Relaxed structures: P6/mmm YSi2(11-20) on Fm-3m Rh(111)

2 cells of YSi2(11-20) on 9 of Rh(111), with [1-101] along [10-1]; the film is strained by +1.2% and −1.0% in the plane and +0.5% along its normal. The learned potential PET-MAD placed the film on the substrate, for up to three pairs of terminations. DFT then relaxed up to 6 Å on each side of the interface, with the rest of the substrate held and the rest of the film rigid, and the same atoms of each slab alone.

The interface (54 Rh, 24 Si and 12 Y atoms), relaxed in r2SCAN+rVV10:
90
Lattice="8.0494 0 0 -4.0247 6.971 0 0 0 38.4" pbc="T T F"
Rh 1.344 0.774 7.635
Rh 4.027 0.774 7.635
Rh 6.71 0.774 7.635
Rh 0.002 3.098 7.635
Rh 2.685 3.098 7.635
Rh 5.368 3.098 7.635
Rh -1.339 5.421 7.635
Rh 1.344 5.421 7.635
Rh 4.027 5.421 7.635
Rh 0.001 1.547 9.774
Rh 2.684 1.547 9.774
Rh 5.367 1.547 9.774
Rh -1.341 3.87 9.774
Rh 1.342 3.87 9.774
Rh 4.026 3.87 9.774
Rh -2.682 6.194 9.774
Rh 0.001 6.194 9.774
Rh 2.684 6.194 9.774
Rh 0.006 0.005 11.937
Rh 2.689 0.005 11.937
Rh 5.372 0.005 11.937
Rh -1.336 2.328 11.937
Rh 1.348 2.328 11.937
Rh 4.031 2.328 11.937
Rh -2.677 4.652 11.937
Rh 0.006 4.652 11.937
Rh 2.689 4.652 11.937
Rh 1.364 0.758 14.122
Rh 4.034 0.766 14.116
Rh 6.727 0.766 14.118
Rh 0.012 3.094 14.125
Rh 2.702 3.102 14.14
Rh 5.378 3.103 14.127
Rh -1.323 5.424 14.148
Rh 1.361 5.407 14.144
Rh 4.046 5.42 14.14
Rh 5.347 1.554 16.242
Rh -0.006 1.526 16.264
Rh 2.664 1.552 16.315
Rh -1.381 3.894 16.313
Rh 1.323 3.871 16.312
Rh 4.027 3.893 16.34
Rh -0.009 6.212 16.325
Rh 2.685 6.204 16.331
Rh -2.691 6.181 16.362
Rh -1.318 2.31 18.405
Rh 1.289 2.331 18.52
Rh 4.016 2.359 18.459
Rh 0.003 4.657 18.477
Rh 2.729 0.042 18.573
Rh 5.403 0.058 18.553
Rh 2.645 4.63 18.551
Rh -3.995 6.951 18.601
Rh -2.537 4.407 19.804
Si 5.454 1.917 20.33
Si -0.406 3.213 20.355
Si 3.468 5.553 20.484
Si -2.514 6.739 20.503
Y 2.605 2.677 20.886
Y 0.4 6.05 20.892
Si 2.477 0.315 22.648
Si 4.594 1.47 22.587
Si 0.476 3.717 22.61
Y -0.502 0.873 22.678
Y -2.516 4.365 22.722
Si 2.526 4.992 22.654
Si 5.537 2.031 24.643
Y 2.522 2.624 24.702
Si -0.505 3.185 24.659
Si 3.534 5.536 24.67
Y 0.514 6.104 24.701
Si -2.515 6.685 24.662
Si 2.526 0.299 26.673
Y -0.496 0.878 26.658
Si 4.529 1.453 26.676
Si 0.514 3.784 26.673
Y -2.509 4.364 26.658
Si 2.517 4.939 26.676
Si 5.511 2.027 28.7
Y 2.522 2.62 28.732
Si -0.47 3.217 28.698
Si 3.499 5.512 28.7
Y 0.51 6.106 28.732
Si -2.482 6.702 28.698
Y -0.499 0.879 30.504
Y -2.511 4.364 30.504
Si 2.476 0.268 30.785
Si 4.579 1.485 30.792
Si 0.464 3.753 30.785
Si 2.567 4.97 30.792

The strained slab of P6/mmm YSi2(11-20) alone (24 Si and 12 Y atoms), relaxed in r2SCAN+rVV10:
36
Lattice="8.0494 0 0 -4.0247 6.971 0 0 0 24" pbc="T T F"
Si 5.545 1.946 6.885
Si -0.478 3.238 6.885
Si 3.533 5.431 6.884
Si -2.491 6.723 6.885
Y 2.533 2.592 7.172
Y 0.521 6.077 7.172
Si 2.514 0.255 8.976
Y -0.486 0.849 8.994
Si 4.564 1.442 8.975
Si 0.502 3.741 8.976
Y -2.499 4.334 8.994
Si 2.551 4.928 8.976
Si 5.549 2.032 10.997
Y 2.531 2.59 11.014
Si -0.491 3.15 10.995
Si 3.537 5.517 10.997
Y 0.518 6.076 11.014
Si -2.503 6.635 10.995
Si 2.534 0.269 13.001
Y -0.488 0.849 12.986
Si 4.538 1.424 13.004
Si 0.522 3.755 13.001
Y -2.5 4.334 12.986
Si 2.525 4.909 13.004
Si 5.519 1.997 15.028
Si -0.461 3.187 15.026
Si 3.507 5.483 15.028
Si -2.474 6.673 15.026
Y 2.531 2.591 15.06
Y 0.518 6.076 15.06
Y -0.49 0.849 16.832
Y -2.503 4.335 16.832
Si 2.485 0.238 17.113
Si 4.588 1.455 17.12
Si 0.473 3.724 17.113
Si 2.575 4.941 17.12
